Relaxed structures from a DFT study of interstitial O in amorphous In-Ga oxide (In:Ga = 1:5)

They can include metastable forms and reference structures, such as a clean host or a free molecule. Learned potentials proposed many of the starting structures, and made any amorphous part.

A periodic cell (Ga60In12O109), relaxed in r2SCAN:
181
Lattice="13.1346 0 0 0 13.1346 0 0 0 13.1346" pbc="T T T"
O 4.032 9.766 0.008
O 9.353 1.829 0.185
O 6.771 9.673 0.245
Ga 0.584 6.593 0.427
O 1.066 12.707 0.501
O 11.916 10.72 0.626
Ga 10.48 7.512 0.726
O 9.435 9.068 0.718
Ga 2.364 9.482 0.74
O 7.662 4.601 0.946
O 8.853 11.586 1.029
Ga 3.172 2.149 1.212
Ga 0.071 3.414 1.16
O 4.616 7.2 1.203
O 1.834 7.769 1.253
O 6.897 0.711 1.356
In 6.437 2.92 1.584
O 0.179 5.226 1.6
Ga 10.098 2.21 1.788
In 5.534 9.075 1.83
O 3.506 0.428 1.887
O 4.386 3.331 1.902
Ga 5.209 12.822 1.879
O 1.531 2.536 1.966
Ga 1.998 12.465 2.031
O 11.791 2.75 2.075
O 9.974 6.307 2.052
O 11.709 8.144 2.214
Ga 8.631 10.14 2.247
O 2.328 10.617 2.218
Ga 8.29 12.868 2.194
Ga 11.822 9.985 2.34
Ga 8.653 5.122 2.4
O 5.411 11.077 2.461
Ga 3.204 7.192 2.562
O 7.481 8.794 2.841
O 9.622 0.768 2.921
O 9.425 3.555 2.921
O 2.722 5.469 2.974
O 10.231 10.395 3.218
O 4.388 8.379 3.435
Ga 10.926 7.101 3.505
O 13.021 10.501 3.525
O 7.889 11.58 3.502
O 1.31 0.07 3.55
Ga 3.901 4.131 3.56
O 5.623 0.191 3.708
O 6.62 3.049 3.658
In 0.757 5.318 3.66
Ga 1.535 9.832 3.737
Ga 1.352 1.977 3.766
O 7.714 5.887 3.787
O 1.815 8.012 3.913
In 11.121 3.772 4.18
O 11.882 5.72 4.155
Ga 6.147 11.577 4.16
O 0.176 3.354 4.318
Ga 7.939 7.712 4.283
O 2.985 2.726 4.368
O 4.936 5.14 4.62
O 9.739 7.882 4.627
Ga 6.645 4.63 4.653
Ga 9.831 0.76 4.806
Ga 10.193 10.641 5.037
O 11.233 1.881 5.116
In 6.263 1.476 5.213
Ga 4.931 8.645 5.164
O 5.035 10.504 5.29
Ga 1.509 12.558 5.333
O 1.842 10.67 5.358
O 8.334 1.615 5.482
O 6.61 7.952 5.529
O 1.194 5.877 5.602
O 1.185 1.354 5.676
Ga 2.033 7.496 5.696
O 9.82 12.321 5.706
O 9.738 4.406 5.789
O 11.542 9.643 5.895
O 3.284 13.105 5.929
Ga 3.077 1.95 6.106
Ga 12.799 2.353 6.113
O 6.412 12.478 6.087
O 3.775 7.688 6.196
O 8.877 9.878 6.172
O 13.029 12.051 6.222
O 4.839 2.39 6.445
O 7.111 4.082 6.39
Ga 0.156 10.145 6.394
Ga 8.697 3.084 6.531
Ga 4.603 11.932 6.466
Ga 10.3 8.437 6.663
Ga 12.943 5.72 6.844
O 12.246 3.959 6.878
O 11.467 6.818 6.857
O 1.074 8.52 6.855
O 8.975 7.147 7.047
Ga 10.047 5.651 7.116
In 8.149 11.65 7.063
O 3.703 5.238 7.503
O 2.174 2.874 7.562
In 7.161 7.842 7.593
In 5.429 4.109 7.658
O 12.499 1.489 7.777
Ga 4.22 7.026 7.94
Ga 12.783 12.811 7.851
O 9.464 2.316 8.012
O 6.71 1.496 8.139
O 5.324 8.641 8.135
O 4.365 11.462 8.215
Ga 2.187 4.623 8.297
O 0.78 5.739 8.321
O 5.984 6.15 8.337
O 0.063 10.158 8.327
O 10.296 9.232 8.552
O 1.342 12.901 8.553
In 11.403 3.018 8.715
Ga 1.426 8.812 8.733
O 3.58 0.786 8.843
Ga 1.889 1.551 8.82
O 10.075 4.829 8.759
O 7.275 10.477 8.806
O 8.679 12.634 8.831
Ga 8.294 1.298 8.999
O 2.805 7.501 8.993
Ga 5.45 10.201 9.049
O 11.477 12.141 8.953
Ga 5.232 1.445 9.188
Ga 11.651 10.306 9.244
Ga 2.836 12.037 9.297
O 5.172 3.267 9.618
O 7.919 7.439 9.565
O 2.434 10.185 9.64
Ga 9.459 8.3 9.913
O 12.244 4.275 10.241
O 2.261 4.694 10.156
Ga 6.498 6.428 10.219
O 0.651 7.898 10.215
Ga 8.252 11.377 10.213
O 1.044 2.204 10.259
Ga 10.766 5.322 10.388
O 10.962 1.724 10.487
O 4.674 5.843 10.497
Ga 2.07 6.576 10.537
O 10.814 7.148 10.48
Ga 11.195 13.048 10.547
O 5.449 0.67 10.827
O 8.21 1.759 10.802
O 4.881 10.264 10.794
O 11.678 9.834 11.048
Ga 0.759 4.012 11.075
O 7.173 4.872 11.054
O 2.632 12.561 11.103
Ga 12.299 8.088 11.193
O 8.785 9.524 11.184
O 9.791 12.08 11.19
Ga 5.662 3.771 11.314
Ga 3.112 9.62 11.28
O 12.699 12.676 11.538
Ga 9.72 2.457 11.641
O 7.158 11.831 11.602
O 9.844 4.333 11.749
O 3.12 7.765 11.658
O 6.312 7.503 11.823
Ga 4.018 0.297 11.887
O 4.555 5.26 11.886
In 1.093 0.996 11.968
O 1.043 5.776 12.007
In 7.046 0.709 12.243
Ga 8.323 5.189 12.444
O 1.409 10.007 12.392
Ga 5.717 10.839 12.366
Ga 4.617 7.106 12.519
Ga 7.843 8.447 12.489
O 3.072 1.741 12.573
O 0.323 2.937 12.582
O 6.068 2.615 12.679
O 8.948 6.906 12.664
In 10.112 10.695 12.654
Ga 0.169 11.354 12.694
O 12.11 7.398 12.898
O 5.061 12.455 13.108

A periodic cell (Ga60In12O109), relaxed in HSE06:
181
Lattice="13.1346 0 0 0 13.1346 0 0 0 13.1346" pbc="T T T"
O 9.377 1.835 0.189
O 6.748 9.662 0.232
Ga 0.583 6.588 0.425
O 1.06 12.718 0.509
O 11.893 10.735 0.624
Ga 10.473 7.518 0.727
O 9.431 9.072 0.714
Ga 2.349 9.486 0.736
O 7.674 4.591 0.948
O 8.854 11.58 1.032
Ga 3.171 2.141 1.223
Ga 0.078 3.405 1.159
O 4.603 7.23 1.192
O 6.891 0.708 1.348
O 1.828 7.77 1.25
In 6.431 2.925 1.579
O 0.196 5.216 1.594
Ga 10.115 2.205 1.792
In 5.545 9.073 1.836
O 3.509 0.419 1.888
O 4.385 3.322 1.91
Ga 5.207 12.809 1.874
O 1.538 2.54 1.974
Ga 1.992 12.471 2.036
O 11.807 2.731 2.066
O 9.962 6.318 2.05
O 11.687 8.157 2.216
O 2.322 10.625 2.211
Ga 8.286 12.868 2.183
Ga 11.804 9.995 2.335
Ga 8.635 10.143 2.253
Ga 8.66 5.117 2.399
O 5.403 11.067 2.461
Ga 3.201 7.206 2.563
O 7.486 8.794 2.836
O 9.603 0.774 2.921
O 9.458 3.566 2.913
O 2.716 5.485 2.984
O 10.224 10.399 3.231
O 4.425 8.353 3.436
Ga 10.917 7.103 3.501
O 13.015 10.513 3.497
O 7.872 11.581 3.485
O 1.316 0.08 3.557
O 6.643 3.04 3.642
Ga 3.886 4.136 3.554
O 5.624 0.182 3.704
In 0.75 5.305 3.652
Ga 1.525 9.855 3.73
Ga 1.347 1.983 3.773
O 7.714 5.876 3.783
O 1.847 8.05 3.911
O 11.876 5.714 4.124
In 11.12 3.776 4.19
Ga 6.141 11.571 4.156
O 0.169 3.357 4.312
Ga 7.937 7.703 4.271
O 2.975 2.737 4.375
Ga 6.646 4.615 4.642
O 4.943 5.121 4.602
O 9.732 7.876 4.626
Ga 9.819 0.769 4.803
Ga 10.201 10.65 5.049
O 11.225 1.886 5.107
In 6.268 1.467 5.192
Ga 4.939 8.641 5.166
O 5.033 10.503 5.286
O 1.822 10.687 5.349
Ga 1.504 12.57 5.339
O 8.325 1.624 5.486
O 6.623 7.959 5.528
O 1.171 5.917 5.572
O 1.18 1.366 5.679
Ga 2.036 7.517 5.688
O 9.804 12.33 5.693
O 9.739 4.401 5.798
O 11.55 9.65 5.898
O 3.282 13.109 5.934
Ga 3.088 1.949 6.104
Ga 12.784 2.342 6.113
O 6.411 12.468 6.086
O 3.781 7.686 6.196
O 8.899 9.895 6.19
O 13.039 12.059 6.248
O 4.857 2.386 6.421
O 7.106 4.089 6.387
Ga 0.16 10.154 6.408
Ga 8.687 3.09 6.537
Ga 4.6 11.93 6.464
Ga 10.302 8.448 6.673
Ga 12.946 5.715 6.83
O 11.473 6.815 6.84
O 12.252 3.954 6.871
O 1.099 8.543 6.856
Ga 10.059 5.655 7.11
O 8.989 7.151 7.057
In 8.147 11.653 7.067
O 3.715 5.23 7.509
O 2.21 2.859 7.578
In 7.156 7.781 7.582
In 5.428 4.097 7.652
O 12.473 1.489 7.774
Ga 4.217 7.022 7.941
Ga 12.793 12.822 7.871
O 9.45 2.337 8.022
O 5.348 8.621 8.14
O 6.712 1.484 8.163
O 4.346 11.432 8.201
Ga 2.199 4.615 8.297
O 0.795 5.725 8.293
O 5.982 6.133 8.342
O 0.061 10.146 8.335
O 10.309 9.219 8.56
O 1.355 12.912 8.559
In 11.395 3.019 8.708
O 10.096 4.833 8.749
Ga 1.428 8.81 8.74
O 3.606 0.768 8.85
Ga 1.93 1.546 8.841
O 7.263 10.519 8.811
O 8.695 12.638 8.823
Ga 8.301 1.297 9.006
O 2.804 7.497 8.992
Ga 5.452 10.191 9.039
O 11.502 12.137 8.976
Ga 5.244 1.443 9.209
Ga 11.654 10.3 9.253
Ga 2.835 12.024 9.302
O 5.187 3.269 9.616
O 7.914 7.44 9.559
O 2.428 10.18 9.657
Ga 9.457 8.295 9.914
O 12.242 4.259 10.238
O 2.249 4.702 10.153
Ga 6.498 6.427 10.221
O 0.639 7.886 10.209
Ga 8.246 11.396 10.21
O 1.074 2.199 10.27
Ga 10.77 5.313 10.385
O 10.947 1.717 10.481
O 4.678 5.84 10.514
Ga 2.062 6.579 10.536
O 10.805 7.136 10.491
Ga 11.194 13.045 10.558
O 8.213 1.743 10.813
O 4.886 10.262 10.783
O 5.437 0.69 10.855
O 11.665 9.814 11.047
Ga 0.759 4.008 11.074
O 7.173 4.88 11.063
O 2.631 12.567 11.099
Ga 12.292 8.078 11.195
O 8.777 9.516 11.182
O 9.797 12.061 11.184
Ga 5.67 3.775 11.313
Ga 3.115 9.621 11.29
Ga 9.72 2.453 11.644
O 7.156 11.846 11.603
O 12.693 12.69 11.559
O 9.835 4.33 11.736
O 3.118 7.763 11.651
O 6.308 7.5 11.818
Ga 4.008 0.289 11.9
O 4.567 5.268 11.87
In 1.092 0.998 11.974
O 1.036 5.776 12.004
In 7.034 0.717 12.244
Ga 8.327 5.19 12.448
O 1.385 10.017 12.405
Ga 5.717 10.841 12.352
Ga 4.613 7.111 12.514
Ga 7.835 8.445 12.482
O 3.066 1.726 12.591
O 0.334 2.935 12.581
O 6.077 2.628 12.682
O 8.936 6.908 12.675
In 10.098 10.691 12.653
Ga 0.159 11.367 12.713
O 12.106 7.394 12.904
O 4.002 9.781 13.116
O 5.056 12.444 13.108

A periodic cell (Ga60In12O109, charge -1, net moment 1 μB), relaxed in r2SCAN:
181
Lattice="13.1346 0 0 0 13.1346 0 0 0 13.1346" pbc="T T T"
O 9.388 1.822 0.18
O 6.761 9.703 0.257
Ga 0.579 6.593 0.425
O 1.036 12.687 0.483
O 11.845 10.756 0.613
Ga 10.47 7.503 0.715
O 9.412 9.06 0.734
Ga 2.329 9.46 0.684
O 7.694 4.587 0.94
O 8.85 11.592 1.032
Ga 0.068 3.412 1.147
O 4.528 7.345 1.144
Ga 3.156 2.14 1.184
O 1.779 7.779 1.278
O 6.892 0.725 1.367
In 6.396 2.96 1.51
O 0.159 5.22 1.592
O 3.487 0.408 1.848
Ga 10.103 2.212 1.789
In 5.523 9.08 1.823
O 1.52 2.526 1.949
O 4.362 3.278 1.929
Ga 5.203 12.829 1.862
Ga 1.987 12.435 2.002
O 11.8 2.74 2.075
O 9.984 6.301 2.059
O 11.697 8.158 2.204
Ga 8.623 10.149 2.25
O 2.319 10.589 2.191
Ga 8.282 12.883 2.183
Ga 11.799 9.999 2.314
Ga 8.663 5.112 2.398
Ga 3.211 7.21 2.542
O 5.38 11.078 2.453
O 9.624 0.767 2.917
O 9.444 3.554 2.93
O 2.713 5.479 2.933
O 7.471 8.812 2.857
O 10.223 10.408 3.223
O 1.317 0.059 3.529
Ga 3.876 4.137 3.537
Ga 10.932 7.111 3.5
O 4.414 8.365 3.462
O 13.012 10.51 3.488
O 7.869 11.6 3.498
O 6.629 3.075 3.605
In 0.765 5.335 3.646
O 5.581 0.179 3.702
Ga 1.518 9.819 3.708
Ga 1.346 1.971 3.75
O 7.72 5.894 3.773
O 1.828 8.01 3.923
Ga 6.126 11.571 4.141
In 11.144 3.782 4.165
O 11.899 5.738 4.155
O 0.182 3.362 4.311
Ga 7.95 7.713 4.276
O 2.962 2.739 4.362
O 4.924 5.183 4.539
Ga 6.619 4.648 4.622
O 9.749 7.888 4.628
Ga 9.83 0.774 4.799
Ga 10.224 10.647 5.04
In 6.257 1.51 5.134
O 11.236 1.889 5.11
Ga 4.956 8.629 5.186
O 5.078 10.501 5.316
O 1.836 10.658 5.332
Ga 1.512 12.549 5.311
O 8.325 1.625 5.47
O 6.637 7.932 5.542
O 1.224 5.876 5.59
O 1.179 1.345 5.656
Ga 2.071 7.492 5.702
O 9.834 12.333 5.697
O 9.765 4.426 5.77
O 11.569 9.641 5.897
O 3.279 13.099 5.919
Ga 3.082 1.95 6.092
Ga 12.805 2.354 6.106
O 6.408 12.534 6.109
O 3.808 7.663 6.226
O 8.91 9.893 6.17
O 13.041 12.039 6.216
O 7.114 4.111 6.349
O 4.845 2.405 6.379
Ga 0.186 10.133 6.406
Ga 8.697 3.117 6.489
Ga 4.618 11.955 6.469
Ga 10.319 8.447 6.677
Ga 12.986 5.715 6.843
O 12.26 3.963 6.874
O 11.513 6.824 6.86
O 1.117 8.516 6.87
In 8.152 11.664 7.033
Ga 10.1 5.65 7.11
O 9.019 7.139 7.051
O 3.769 5.177 7.521
O 2.174 2.855 7.553
In 7.181 7.742 7.6
In 5.507 4.015 7.737
O 12.501 1.485 7.768
Ga 12.79 12.808 7.838
O 9.464 2.351 7.976
Ga 4.258 6.962 7.975
O 5.371 8.592 8.145
O 6.652 1.831 8.225
O 4.366 11.423 8.199
Ga 2.243 4.595 8.316
O 0.839 5.715 8.306
O 0.082 10.148 8.337
O 6.025 6.085 8.365
O 10.303 9.227 8.558
O 1.345 12.88 8.551
In 11.411 3.026 8.707
O 3.591 0.772 8.805
Ga 1.896 1.532 8.812
O 10.098 4.837 8.755
Ga 1.455 8.79 8.751
O 7.308 10.502 8.787
O 8.559 12.74 8.786
O 11.46 12.137 8.915
Ga 8.254 1.412 8.989
O 2.847 7.481 9.018
Ga 5.488 10.175 9.016
Ga 11.659 10.303 9.241
Ga 5.177 1.524 9.28
Ga 2.85 12.016 9.293
O 7.928 7.423 9.581
O 4.976 3.31 9.724
O 2.459 10.165 9.661
Ga 9.458 8.305 9.935
O 1.046 2.193 10.245
O 12.256 4.279 10.233
O 2.278 4.684 10.178
O 0.654 7.861 10.196
Ga 8.22 11.459 10.174
Ga 6.493 6.429 10.271
Ga 10.78 5.334 10.391
O 10.968 1.732 10.468
O 10.833 7.158 10.475
Ga 11.189 13.055 10.511
Ga 2.111 6.569 10.572
O 4.702 5.916 10.656
O 5.442 0.567 10.787
O 8.237 1.746 10.809
O 4.955 10.225 10.762
O 11.681 9.838 11.041
Ga 0.765 4.01 11.075
O 7.134 4.84 11.071
O 9.793 12.055 11.114
O 2.628 12.559 11.086
Ga 12.324 8.101 11.197
O 8.777 9.506 11.211
Ga 3.182 9.588 11.278
Ga 5.43 3.976 11.405
O 12.679 12.67 11.513
Ga 9.731 2.465 11.639
O 7.193 11.849 11.624
O 9.846 4.338 11.734
O 3.091 7.764 11.726
Ga 4.012 0.282 11.888
O 6.354 7.465 11.91
In 1.078 0.977 11.951
O 1.033 5.764 12.01
In 7.011 0.746 12.23
Ga 5.727 10.851 12.347
Ga 8.302 5.188 12.423
O 1.29 9.947 12.385
O 3.052 1.725 12.549
Ga 4.604 6.866 12.458
Ga 7.838 8.437 12.523
O 6.029 2.602 12.629
O 0.309 2.923 12.569
In 10.053 10.694 12.627
O 4.533 4.989 12.679
O 8.976 6.89 12.668
Ga 0.122 11.332 12.677
O 12.107 7.399 12.895
O 3.941 9.939 13.056
O 5.095 12.483 13.095

A periodic cell (Ga60In12O109, charge -1, net moment 1 μB), relaxed in HSE06:
181
Lattice="13.1346 0 0 0 13.1346 0 0 0 13.1346" pbc="T T T"
O 9.407 1.829 0.174
O 6.692 9.67 0.24
Ga 0.577 6.582 0.425
O 1.014 12.687 0.489
Ga 2.242 9.473 0.592
O 11.686 10.878 0.647
Ga 10.455 7.516 0.717
O 9.37 9.061 0.745
O 7.708 4.575 0.942
O 8.769 11.581 1.043
Ga 0.074 3.397 1.144
O 4.519 7.402 1.137
Ga 3.153 2.122 1.199
O 1.789 7.769 1.251
O 6.871 0.726 1.363
In 6.384 2.971 1.502
O 0.176 5.201 1.588
O 3.484 0.385 1.839
Ga 10.114 2.204 1.785
O 4.359 3.262 1.942
In 5.555 9.067 1.877
Ga 5.196 12.812 1.857
O 1.526 2.526 1.959
Ga 1.976 12.42 1.998
O 11.81 2.719 2.066
O 9.975 6.314 2.061
O 2.329 10.578 2.144
O 11.657 8.198 2.201
Ga 8.251 12.887 2.193
Ga 11.753 10.037 2.296
Ga 8.618 10.156 2.281
Ga 8.672 5.109 2.397
Ga 3.196 7.241 2.532
O 5.375 11.066 2.458
O 9.598 0.772 2.913
O 9.475 3.563 2.917
O 2.711 5.504 2.94
O 7.477 8.815 2.88
O 10.204 10.43 3.249
O 13.017 10.554 3.404
O 1.333 0.066 3.529
Ga 3.858 4.146 3.529
Ga 10.93 7.122 3.491
O 4.446 8.33 3.484
O 7.848 11.61 3.512
O 6.65 3.069 3.589
In 0.764 5.324 3.636
O 5.573 0.171 3.699
Ga 1.503 9.843 3.662
Ga 1.342 1.974 3.756
O 7.722 5.884 3.768
O 1.845 8.05 3.908
O 11.899 5.739 4.114
Ga 6.11 11.569 4.147
In 11.152 3.792 4.156
O 0.177 3.368 4.305
Ga 7.96 7.697 4.285
O 2.95 2.752 4.369
O 4.929 5.164 4.523
Ga 6.617 4.637 4.61
O 9.753 7.889 4.627
Ga 9.823 0.792 4.79
In 6.26 1.508 5.106
O 11.228 1.907 5.101
Ga 10.244 10.663 5.06
Ga 4.974 8.618 5.207
O 5.075 10.497 5.324
O 1.805 10.666 5.295
Ga 1.506 12.555 5.306
O 8.318 1.637 5.471
O 1.206 5.92 5.557
O 6.657 7.925 5.554
O 1.171 1.355 5.654
Ga 2.075 7.52 5.681
O 9.835 12.355 5.688
O 9.786 4.428 5.774
O 11.591 9.648 5.898
O 3.271 13.098 5.925
Ga 3.091 1.949 6.086
Ga 12.794 2.354 6.105
O 6.402 12.532 6.109
O 3.809 7.654 6.228
O 8.943 9.92 6.19
O 13.059 12.043 6.243
O 7.113 4.127 6.343
O 4.86 2.395 6.354
Ga 0.203 10.141 6.423
Ga 8.695 3.136 6.477
Ga 4.614 11.958 6.473
Ga 10.33 8.462 6.692
Ga 13.009 5.72 6.841
O 11.538 6.828 6.847
O 12.289 3.968 6.883
O 1.157 8.543 6.877
O 9.044 7.135 7.043
In 8.164 11.692 7.013
Ga 10.135 5.656 7.105
O 3.796 5.165 7.533
O 2.208 2.836 7.568
In 7.199 7.663 7.602
In 5.519 3.991 7.74
O 12.474 1.49 7.761
Ga 12.799 12.825 7.854
O 9.449 2.403 7.98
Ga 4.263 6.955 7.97
O 5.414 8.577 8.104
O 6.644 1.863 8.248
O 4.363 11.398 8.195
Ga 2.268 4.58 8.317
O 0.897 5.735 8.275
O 6.026 6.066 8.393
O 0.09 10.136 8.354
O 10.317 9.208 8.563
O 1.358 12.883 8.559
In 11.409 3.037 8.704
O 3.619 0.747 8.8
Ga 1.939 1.52 8.834
O 10.147 4.863 8.757
Ga 1.458 8.782 8.764
O 7.335 10.557 8.759
O 8.555 12.788 8.754
O 11.481 12.135 8.928
Ga 8.255 1.453 8.99
O 2.883 7.499 9.046
Ga 5.541 10.167 8.952
Ga 11.659 10.298 9.244
Ga 5.181 1.521 9.302
Ga 2.851 12.004 9.305
O 7.95 7.411 9.583
O 4.972 3.301 9.729
O 2.481 10.148 9.69
Ga 9.483 8.298 9.962
Ga 8.204 11.528 10.14
O 12.276 4.268 10.225
O 2.272 4.682 10.173
O 0.656 7.857 10.204
O 1.08 2.18 10.257
Ga 6.524 6.403 10.286
O 10.946 1.733 10.446
Ga 10.825 5.354 10.398
O 10.869 7.172 10.511
Ga 11.178 13.058 10.511
Ga 2.085 6.552 10.566
O 4.746 5.842 10.708
O 5.081 10.133 10.715
O 5.433 0.567 10.809
O 8.237 1.745 10.816
O 11.62 9.841 11.033
Ga 0.774 3.992 11.081
O 7.167 4.82 11.08
O 9.774 12.053 11.088
O 2.622 12.585 11.074
Ga 3.356 9.46 11.159
O 8.756 9.48 11.227
Ga 12.365 8.167 11.259
Ga 5.444 3.985 11.401
O 12.644 12.702 11.543
Ga 9.735 2.472 11.635
O 7.195 11.867 11.616
O 9.869 4.342 11.724
O 3.121 7.705 11.711
Ga 4.003 0.27 11.906
O 6.36 7.433 11.914
In 1.078 0.961 11.955
O 1.028 5.751 12.01
In 7.003 0.76 12.231
Ga 5.734 10.852 12.321
Ga 8.329 5.178 12.429
Ga 4.626 6.833 12.485
Ga 7.823 8.424 12.528
O 0.959 9.845 12.504
O 3.047 1.705 12.57
O 6.036 2.606 12.63
O 0.322 2.907 12.57
In 9.952 10.711 12.625
O 4.57 4.97 12.732
O 8.97 6.886 12.683
Ga 0.009 11.364 12.741
O 12.1 7.385 12.915
O 3.8 10.009 12.901
O 5.09 12.457 13.092

A periodic cell (Ga60In12O109, charge -2), relaxed in r2SCAN:
181
Lattice="13.1346 0 0 0 13.1346 0 0 0 13.1346" pbc="T T T"
O 6.665 9.653 0.148
O 4.021 9.855 0.058
O 9.444 1.785 0.213
Ga 0.593 6.51 0.369
O 1.052 12.697 0.459
Ga 10.569 7.528 0.643
O 7.83 4.438 0.841
O 9.385 9.036 0.823
O 11.79 10.855 0.86
O 8.761 11.56 1.065
Ga 3.164 2.149 1.164
Ga 0.073 3.377 1.154
O 4.501 7.263 1.171
O 1.79 7.706 1.161
O 6.887 0.692 1.342
In 6.413 2.951 1.471
O 0.145 5.19 1.574
In 5.339 9.148 1.714
O 3.486 0.426 1.844
Ga 10.138 2.17 1.823
Ga 5.192 12.839 1.82
O 4.383 3.26 1.942
O 9.972 6.293 1.92
O 1.548 2.556 1.958
O 2.09 10.602 2.026
Ga 2.01 12.424 1.986
O 11.852 2.646 2.107
O 11.668 8.166 2.214
Ga 8.258 12.884 2.213
Ga 8.711 5.05 2.305
Ga 8.567 10.141 2.315
O 5.343 11.114 2.447
Ga 3.138 7.213 2.493
Ga 11.763 9.976 2.508
O 7.304 8.874 2.812
O 9.642 0.718 2.947
O 9.516 3.544 2.952
O 2.664 5.486 2.979
O 10.161 10.445 3.314
Ga 10.797 7.112 3.444
O 4.282 8.453 3.432
O 1.28 0.095 3.49
Ga 3.853 4.151 3.521
O 7.845 11.611 3.539
O 6.724 3.03 3.552
Ga 1.655 9.803 3.569
O 5.585 0.198 3.675
In 0.699 5.422 3.671
O 7.753 5.844 3.678
Ga 1.325 2.014 3.756
O 1.759 7.966 3.888
O 12.957 10.113 3.881
O 11.802 5.776 4.135
Ga 7.801 7.678 4.138
Ga 6.091 11.576 4.113
In 11.191 3.745 4.196
O 0.177 3.422 4.324
O 2.949 2.767 4.376
O 9.575 8.034 4.41
O 4.98 5.156 4.482
Ga 6.669 4.605 4.552
Ga 9.884 0.62 4.829
In 6.295 1.519 5.094
Ga 4.934 8.646 5.136
Ga 9.885 10.315 5.138
O 11.244 1.821 5.169
O 1.949 10.719 5.168
O 5.102 10.524 5.333
Ga 1.554 12.578 5.261
O 8.383 1.515 5.492
O 6.581 7.862 5.5
O 1.184 1.357 5.647
O 1.163 5.935 5.652
Ga 1.98 7.574 5.706
O 9.804 12.162 5.72
O 3.289 0.015 5.886
O 9.88 4.362 5.852
Ga 0.041 10.172 5.856
Ga 3.114 1.982 6.092
O 11.361 9.571 6.053
O 13.052 12.031 6.137
O 6.372 12.637 6.113
Ga 12.787 2.216 6.212
O 3.734 7.732 6.207
O 4.886 2.419 6.347
O 7.205 4.028 6.253
O 8.448 9.939 6.256
Ga 4.616 12.013 6.436
Ga 8.777 3.026 6.471
O 0.962 8.707 6.771
O 12.397 3.853 7.028
Ga 0.009 5.56 7.048
O 9.207 7.208 7.003
O 11.667 6.654 7.12
In 8.106 11.855 7.056
Ga 10.099 5.596 7.202
Ga 10.736 8.268 7.173
O 3.864 5.131 7.439
In 7.518 8.329 7.467
O 2.186 2.842 7.563
In 5.642 4.001 7.682
Ga 4.416 6.934 7.806
O 12.551 1.32 7.851
Ga 12.813 12.541 7.9
O 9.487 2.284 8.002
O 5.5 8.635 8.026
O 4.49 11.555 8.193
O 6.657 1.925 8.263
O 6.091 6.068 8.257
Ga 2.477 4.494 8.414
O 1.142 5.769 8.409
O 13.027 10.407 8.38
O 1.399 12.774 8.505
Ga 1.242 9.133 8.624
O 10.27 9.216 8.734
O 3.569 0.813 8.768
Ga 1.823 1.449 8.759
In 11.42 2.924 8.79
O 10.09 4.788 8.832
O 7.4 10.455 8.752
Ga 5.576 10.249 8.893
O 8.445 12.766 8.893
O 11.326 12.226 8.997
Ga 8.233 1.451 9.067
O 3.155 7.419 9.102
Ga 5.123 1.591 9.255
Ga 2.897 11.927 9.294
O 2.636 10.042 9.376
Ga 11.519 10.414 9.384
O 8.038 7.544 9.501
O 4.978 3.407 9.701
O 0.59 7.98 9.941
Ga 6.607 6.504 9.976
O 1.025 2.143 10.221
O 12.301 4.258 10.19
Ga 8.216 11.361 10.245
O 2.384 4.636 10.258
Ga 9.574 8.19 10.263
Ga 10.858 5.374 10.44
Ga 1.845 6.536 10.355
O 11.113 7.183 10.379
Ga 3.842 8.603 10.409
O 10.905 1.782 10.574
O 4.957 10.115 10.609
Ga 11.11 13.109 10.625
O 5.398 0.632 10.757
O 8.185 1.812 10.871
O 5.304 7.394 10.94
O 7.079 4.989 10.965
O 2.606 12.547 11.038
Ga 0.79 3.948 11.062
O 11.531 9.898 11.159
O 9.703 12.109 11.232
O 8.756 9.55 11.293
Ga 5.545 3.869 11.416
Ga 12.625 8.404 11.35
O 7.025 11.783 11.541
O 12.595 12.64 11.603
Ga 9.65 2.588 11.72
O 9.777 4.446 11.737
O 2.76 7.796 11.662
Ga 3.979 0.282 11.853
In 1.052 0.929 11.931
O 0.849 5.763 11.854
In 6.982 0.641 12.201
O 9.338 7.053 12.326
O 0.82 9.728 12.345
Ga 5.536 10.748 12.289
Ga 8.199 5.482 12.416
O 3.023 1.714 12.535
O 4.584 4.922 12.496
O 6.062 2.521 12.617
O 0.326 2.898 12.57
Ga 5.092 6.625 12.685
Ga 7.938 8.44 12.739
In 10.048 10.728 12.733
Ga 0.06 11.32 12.84
O 12.214 7.479 12.901
O 6.958 6.874 13.005
Ga 2.399 9.031 13.057
O 5.043 12.464 13.051
